Relaxed structures: Mo0.5W0.5Se2 on WSeS

In the stack, the two sheets are strained by up to about 3% to share a cell.

The stack (Mo6S13Se37W19), relaxed in r2SCAN+rVV10:
75
Lattice="11.5654 0 0 -5.7822 10.0163 0 0 0 24.0285" pbc="T T F"
Se 6.673 0.257 6.989
Se 3.559 1.027 6.989
Se 0.445 1.798 6.988
Se 8.897 2.568 6.989
Se 5.783 3.339 6.988
Se 2.669 4.109 6.989
Se -0.445 4.879 6.989
Se 8.007 5.65 6.989
Se 4.894 6.421 6.988
Se 1.78 7.191 6.989
Se -1.334 7.962 6.988
Se -4.447 8.732 6.987
Se 4.004 9.503 6.988
W -0.001 0 8.699
W 8.451 0.77 8.701
W 5.338 1.541 8.702
W 2.223 2.312 8.701
W -0.89 3.082 8.701
W 7.563 3.853 8.702
W 4.448 4.622 8.701
W 1.335 5.393 8.702
W -1.778 6.164 8.701
W 6.674 6.934 8.699
W 3.559 7.704 8.7
W 0.446 8.476 8.702
W -2.668 9.247 8.7
S 6.672 0.256 10.245
S 3.556 1.03 10.241
S 0.441 1.798 10.239
S 8.897 2.567 10.244
S 5.784 3.339 10.246
S 2.668 4.109 10.244
S -0.445 4.88 10.244
S 8.011 5.652 10.241
S 4.896 6.419 10.239
S 1.781 7.189 10.243
S -1.333 7.964 10.241
S -4.447 8.734 10.234
S 4.003 9.498 10.238
Se 4.168 0.169 13.714
Se 9.947 0.173 13.714
Se 1.279 1.841 13.715
Se 7.056 1.839 13.708
Se -1.616 3.511 13.712
Se 4.165 3.507 13.708
Se 1.274 5.177 13.708
Se 7.054 5.178 13.714
Se -1.619 6.843 13.71
Se 4.163 6.851 13.715
Se -4.51 8.514 13.717
Se 1.274 8.52 13.712
Mo 0.307 0.165 15.367
W 6.096 0.176 15.365
W 3.205 1.845 15.365
Mo 8.981 1.835 15.366
W 0.313 3.515 15.364
Mo 6.089 3.503 15.365
W -2.579 5.183 15.364
Mo 3.198 5.172 15.365
Mo 0.307 6.842 15.364
W 6.095 6.852 15.366
Mo -2.583 8.51 15.366
W 3.204 8.523 15.365
Se 4.166 0.171 17.016
Se 9.947 0.168 17.019
Se 1.275 1.841 17.016
Se 7.056 1.838 17.019
Se -1.617 3.51 17.016
Se 4.164 3.507 17.019
Se 1.273 5.176 17.019
Se 7.057 5.18 17.016
Se -1.618 6.846 17.019
Se 4.166 6.849 17.016
Se -4.51 8.515 17.02
Se 1.275 8.518 17.016
